Relaxed surfaces of Zr4GeCu (P4/mcc)

Miller indices refer to the conventional cell with roughly a = 6.6 Å, c = 5.4 Å. A slab's termination, or an adsorbate's site, needn't be the most stable one. Unless it was free, the lattice is the bulk crystal's, which may come from another functional.

A (101) slab (6 Cu, 6 Ge and 24 Zr atoms), relaxed in RPBE:
36
Lattice="6.7017 0 0 0 8.6126 0 0 0 26.333" pbc="T T F"
Ge 0.01 4.226 7.705
Zr 0.824 6.936 7.67
Zr 4.457 2.509 7.768
Cu 3.266 8.536 7.898
Zr 4.418 5.95 8.405
Zr 1.049 1.671 8.462
Zr 2.32 4.304 9.564
Zr 5.635 8.564 9.616
Cu 3.349 1.667 10.023
Ge 6.689 5.89 10.063
Zr 2.277 7.609 10.318
Zr 5.663 3.266 10.389
Zr 1.048 1.698 11.728
Zr 4.359 5.974 11.725
Cu 3.344 3.326 12.111
Ge 0.002 7.633 12.107
Zr 4.376 0.692 12.518
Zr 1.09 5.01 12.551
Zr 5.612 3.367 13.782
Zr 2.325 7.685 13.815
Ge 6.699 0.744 14.226
Cu 3.358 5.051 14.222
Zr 2.343 2.404 14.608
Zr 5.653 6.679 14.605
Zr 1.038 5.111 15.944
Zr 4.425 0.768 16.015
Ge 0.012 2.487 16.27
Cu 3.352 6.711 16.31
Zr 1.066 8.426 16.717
Zr 4.382 4.073 16.769
Zr 2.284 2.427 17.928
Zr 5.653 6.706 17.871
Cu 3.435 8.454 18.435
Ge 6.692 4.151 18.628
Zr 2.244 5.868 18.565
Zr 5.877 1.441 18.663

A (101) slab with CO added as an adsorbate (1 C, 6 Cu, 6 Ge, 1 O and 24 Zr atoms), relaxed in RPBE with the first 18 atoms held:
38
Lattice="6.7017 0 0 0 8.6126 0 0 0 26.333" pbc="T T F"
Zr 0.824 6.936 6.42
Zr 4.457 2.509 6.518
Ge 0.01 4.226 6.455
Cu 3.266 8.536 6.648
Zr 1.049 1.671 7.212
Zr 4.418 5.95 7.155
Zr 2.32 4.304 8.314
Zr 5.635 8.564 8.366
Cu 3.349 1.667 8.773
Ge 6.689 5.89 8.813
Zr 5.663 3.266 9.139
Zr 2.277 7.609 9.068
Zr 1.048 1.698 10.478
Zr 4.359 5.974 10.475
Cu 3.344 3.326 10.861
Ge 0.002 7.633 10.857
Zr 4.376 0.692 11.268
Zr 1.09 5.01 11.301
Zr 5.625 3.386 12.55
Zr 2.34 7.682 12.552
Ge 6.693 0.758 12.954
Cu 3.367 5.071 12.958
Zr 2.346 2.423 13.362
Zr 5.658 6.688 13.399
Zr 1.071 5.107 14.688
Zr 4.44 0.798 14.775
Ge 0.006 2.509 15.057
Cu 3.375 6.753 15.103
Zr 4.38 4.119 15.437
Zr 1.092 8.467 15.386
Zr 2.292 2.59 16.668
Zr 5.594 6.797 16.848
Cu 3.375 8.602 17.161
Zr 2.09 6.07 17.332
Ge 6.646 4.212 17.38
Zr 5.992 1.338 17.495
C 0.781 8.127 17.507
O 6.607 8.183 18.571

A (211) slab (8 Cu, 8 Ge and 32 Zr atoms), relaxed in RPBE:
48
Lattice="8.6126 0 0 1.8167 10.7605 0 0 0 24.1757" pbc="T T F"
Cu 1.67 0.407 7.542
Ge 2.78 5.65 7.464
Zr 6.911 7.822 7.923
Zr 5.996 2.395 8.065
Zr 9.409 10.233 8.143
Zr 8.662 4.808 8.191
Zr 3.639 8.376 8.229
Zr 2.668 3.003 8.309
Zr 6.229 10.747 8.636
Cu 8.645 2.038 8.667
Zr 5.332 5.454 8.656
Ge 9.646 7.402 8.656
Cu 6.999 3.71 10.154
Ge 7.911 9.048 10.213
Zr 1.721 0.317 10.294
Zr 2.649 5.708 10.377
Zr 4.33 2.73 10.72
Zr 5.228 8.077 10.675
Zr 6.999 0.915 10.84
Zr 7.937 6.305 10.839
Zr 0.992 3.328 11.093
Zr 1.958 8.729 11.13
Cu 5.277 5.318 11.461
Ge 6.191 10.702 11.463
Ge 2.657 1.591 12.712
Cu 3.571 6.975 12.715
Zr 6.89 3.564 13.046
Zr 7.856 8.965 13.082
Zr 8.645 0.618 13.335
Zr 9.524 5.988 13.336
Zr 3.62 4.216 13.501
Zr 4.518 9.563 13.456
Zr 6.199 6.585 13.799
Zr 5.31 1.216 13.882
Ge 0.937 3.245 13.963
Cu 1.85 8.583 14.022
Zr 2.619 1.546 15.54
Ge 7.814 4.891 15.52
Zr 3.516 6.839 15.52
Cu 8.816 10.255 15.509
Zr 5.21 3.917 15.946
Zr 6.18 9.29 15.867
Zr 8.052 2.06 16.032
Zr 8.798 7.485 15.985
Zr 2.853 9.898 16.111
Zr 1.937 4.471 16.252
Cu 5.362 1.125 16.634
Ge 6.068 6.643 16.711

A (211) slab with CO added as an adsorbate (1 C, 8 Cu, 8 Ge, 1 O and 32 Zr atoms), relaxed in RPBE with the first 24 atoms held:
50
Lattice="8.6126 0 0 1.8167 10.7605 0 0 0 24.1757" pbc="T T F"
Ge 2.78 5.65 6.214
Cu 1.67 0.407 6.292
Zr 6.911 7.822 6.673
Zr 5.996 2.395 6.815
Zr 8.662 4.808 6.941
Zr 9.409 10.233 6.893
Zr 3.639 8.376 6.979
Zr 2.668 3.003 7.059
Cu 8.645 2.038 7.417
Zr 5.332 5.454 7.406
Ge 9.646 7.402 7.406
Zr 6.229 10.747 7.386
Cu 6.999 3.71 8.904
Zr 1.721 0.317 9.044
Ge 7.911 9.048 8.963
Zr 2.649 5.708 9.127
Zr 5.228 8.077 9.425
Zr 4.33 2.73 9.47
Zr 6.999 0.915 9.59
Zr 7.937 6.305 9.589
Zr 0.992 3.328 9.843
Zr 1.958 8.729 9.88
Cu 5.277 5.318 10.211
Ge 6.191 10.702 10.213
Ge 2.654 1.588 11.466
Cu 3.591 6.947 11.484
Zr 6.907 3.555 11.774
Zr 7.876 8.971 11.817
Zr 9.565 5.985 12.048
Zr 8.631 0.604 12.079
Zr 4.482 9.564 12.226
Zr 3.624 4.209 12.297
Zr 6.247 6.595 12.506
Zr 5.298 1.229 12.629
Cu 1.846 8.552 12.749
Ge 0.953 3.229 12.752
Ge 7.832 4.893 14.191
Cu 8.768 10.235 14.227
Zr 2.643 1.463 14.283
Zr 3.63 6.875 14.303
Zr 6.164 9.271 14.607
Zr 5.285 3.872 14.68
Zr 8.02 2.031 14.762
Zr 8.866 7.447 14.872
Zr 2.696 9.814 14.945
Zr 1.819 4.585 15.097
Cu 5.342 1.091 15.396
Ge 6.155 6.614 15.43
C 2.05 6.513 15.915
O 2.274 7.872 15.973

A (211) slab with CO added as an adsorbate (1 C, 8 Cu, 8 Ge, 1 O and 32 Zr atoms), relaxed in RPBE with the first 24 atoms held:
50
Lattice="8.6126 0 0 1.8167 10.7605 0 0 0 24.1757" pbc="T T F"
Ge 2.78 5.65 6.214
Cu 1.67 0.407 6.292
Zr 6.911 7.822 6.673
Zr 5.996 2.395 6.815
Zr 8.662 4.808 6.941
Zr 9.409 10.233 6.893
Zr 3.639 8.376 6.979
Zr 2.668 3.003 7.059
Cu 8.645 2.038 7.417
Zr 5.332 5.454 7.406
Ge 9.646 7.402 7.406
Zr 6.229 10.747 7.386
Cu 6.999 3.71 8.904
Zr 1.721 0.317 9.044
Ge 7.911 9.048 8.963
Zr 2.649 5.708 9.127
Zr 5.228 8.077 9.425
Zr 4.33 2.73 9.47
Zr 6.999 0.915 9.59
Zr 7.937 6.305 9.589
Zr 0.992 3.328 9.843
Zr 1.958 8.729 9.88
Cu 5.277 5.318 10.211
Ge 6.191 10.702 10.213
Cu 3.586 6.954 11.443
Ge 2.648 1.592 11.458
Zr 6.886 3.582 11.814
Zr 7.864 8.978 11.835
Zr 8.605 0.616 12.088
Zr 9.53 5.991 12.093
Zr 4.516 9.545 12.197
Zr 3.606 4.221 12.256
Zr 5.317 1.224 12.621
Zr 6.239 6.613 12.557
Ge 0.927 3.25 12.745
Cu 1.856 8.564 12.72
Zr 3.585 6.865 14.211
Zr 2.535 1.446 14.27
Ge 7.849 4.909 14.323
Cu 8.681 10.321 14.342
Zr 6.135 9.276 14.603
Zr 7.91 2.054 14.708
Zr 8.809 7.512 14.731
Zr 5.198 4.033 14.824
Zr 2.755 9.775 14.871
Zr 1.971 4.377 15.135
Cu 5.1 1.251 15.412
Ge 6.119 6.682 15.493
C 3.428 2.651 15.78
O 3.67 3.788 16.465

A (112) slab (8 Cu, 8 Ge and 32 Zr atoms), relaxed in RPBE:
48
Lattice="9.4776 0 0 0 10.9128 0 0 0 23.5099" pbc="T T F"
Zr 7.142 0.576 7.774
Zr 7.074 6.033 7.774
Ge 9.46 1.967 8.065
Ge 4.756 7.423 8.065
Cu 4.792 1.973 8.219
Cu 9.424 7.429 8.219
Zr 0.845 4.662 8.321
Zr 3.894 10.118 8.321
Zr 3.971 4.693 8.388
Zr 0.768 10.149 8.388
Zr 7.07 3.391 9.159
Zr 7.146 8.847 9.159
Zr 2.373 1.932 9.667
Zr 2.366 7.388 9.667
Zr 5.611 0.586 10.507
Zr 8.606 6.043 10.507
Zr 8.578 0.58 10.58
Ge 0.003 3.298 10.616
Cu 4.717 3.337 10.622
Zr 5.638 6.036 10.58
Cu 0.022 8.794 10.622
Ge 4.736 8.755 10.616
Zr 2.355 4.813 11.15
Zr 2.384 10.269 11.15
Zr 7.123 3.233 12.36
Zr 7.093 8.689 12.36
Zr 3.84 2.009 12.93
Cu 4.761 4.708 12.888
Ge 9.474 4.747 12.894
Zr 0.899 7.465 12.93
Ge 4.742 10.203 12.894
Cu 9.456 10.164 12.888
Zr 0.872 2.003 13.003
Zr 3.867 7.459 13.003
Zr 7.112 0.657 13.843
Zr 7.105 6.113 13.843
Zr 2.407 4.655 14.351
Zr 2.331 10.111 14.351
Zr 5.507 3.352 15.122
Zr 8.71 8.809 15.122
Zr 8.633 3.384 15.189
Zr 5.583 8.84 15.189
Cu 0.054 0.616 15.291
Cu 4.685 6.073 15.291
Ge 4.722 0.622 15.445
Ge 0.017 6.078 15.445
Zr 2.403 2.013 15.735
Zr 2.336 7.469 15.735

A (112) slab with CO added as an adsorbate (1 C, 8 Cu, 8 Ge, 1 O and 32 Zr atoms), relaxed in RPBE with the first 24 atoms held:
50
Lattice="9.4776 0 0 0 10.9128 0 0 0 23.5099" pbc="T T F"
Zr 7.142 0.576 6.524
Zr 7.074 6.033 6.524
Ge 9.46 1.967 6.815
Ge 4.756 7.423 6.815
Cu 4.792 1.973 6.969
Cu 9.424 7.429 6.969
Zr 0.845 4.662 7.071
Zr 3.971 4.693 7.138
Zr 0.768 10.149 7.138
Zr 3.894 10.118 7.071
Zr 7.07 3.391 7.909
Zr 7.146 8.847 7.909
Zr 2.373 1.932 8.417
Zr 2.366 7.388 8.417
Zr 5.611 0.586 9.257
Zr 8.578 0.58 9.33
Zr 5.638 6.036 9.33
Zr 8.606 6.043 9.257
Ge 0.003 3.298 9.366
Cu 4.717 3.337 9.372
Cu 0.022 8.794 9.372
Ge 4.736 8.755 9.366
Zr 2.355 4.813 9.9
Zr 2.384 10.269 9.9
Zr 7.145 3.219 11.105
Zr 7.1 8.693 11.114
Cu 4.788 4.725 11.625
Ge 0 4.755 11.647
Ge 4.773 10.211 11.643
Cu 9.473 10.178 11.641
Zr 3.883 2.029 11.68
Zr 0.89 7.472 11.662
Zr 0.902 2.022 11.765
Zr 3.832 7.479 11.788
Zr 7.177 0.63 12.634
Zr 7.087 6.097 12.569
Zr 2.454 4.675 13.047
Zr 2.386 10.186 13.156
Zr 8.661 3.278 13.913
Zr 5.553 3.359 13.866
Zr 8.658 8.737 13.928
Zr 5.522 8.827 13.949
Ge 0.01 5.97 14.086
Cu 4.644 6.096 14.091
Cu 0.171 0.529 14.159
Ge 4.818 0.656 14.228
Zr 2.531 2.111 14.477
Zr 2.195 7.57 14.636
C 1.18 9.64 14.831
O 0.63 8.777 15.712

A (112) slab with CO added as an adsorbate (1 C, 8 Cu, 8 Ge, 1 O and 32 Zr atoms), relaxed in RPBE with the first 24 atoms held:
50
Lattice="9.4776 0 0 0 10.9128 0 0 0 23.5099" pbc="T T F"
Zr 7.142 0.576 6.524
Zr 7.074 6.033 6.524
Ge 9.46 1.967 6.815
Ge 4.756 7.423 6.815
Cu 4.792 1.973 6.969
Cu 9.424 7.429 6.969
Zr 0.845 4.662 7.071
Zr 3.971 4.693 7.138
Zr 0.768 10.149 7.138
Zr 3.894 10.118 7.071
Zr 7.07 3.391 7.909
Zr 7.146 8.847 7.909
Zr 2.373 1.932 8.417
Zr 2.366 7.388 8.417
Zr 5.611 0.586 9.257
Zr 8.578 0.58 9.33
Zr 5.638 6.036 9.33
Zr 8.606 6.043 9.257
Ge 0.003 3.298 9.366
Cu 4.717 3.337 9.372
Cu 0.022 8.794 9.372
Ge 4.736 8.755 9.366
Zr 2.355 4.813 9.9
Zr 2.384 10.269 9.9
Zr 7.121 3.234 11.108
Zr 7.071 8.674 11.094
Ge 4.733 10.214 11.636
Cu 9.43 10.152 11.594
Zr 0.916 1.951 11.682
Zr 3.849 2.027 11.714
Ge 0.013 4.732 11.653
Cu 4.74 4.72 11.661
Zr 0.885 7.471 11.677
Zr 3.867 7.482 11.765
Zr 7.066 0.666 12.553
Zr 7.119 6.095 12.592
Zr 2.307 10.092 13.039
Zr 2.333 4.688 13.228
Cu 0.025 0.621 13.875
Zr 5.551 3.355 13.854
Zr 5.566 8.851 13.938
Zr 8.676 8.922 13.861
Zr 8.8 3.43 14.04
Cu 4.669 6.107 13.988
Ge 4.729 0.624 14.2
Ge 9.399 6.283 14.182
Zr 2.328 7.564 14.502
Zr 2.338 1.912 14.617
C 1.438 3.955 14.962
O 0.75 3.205 15.806
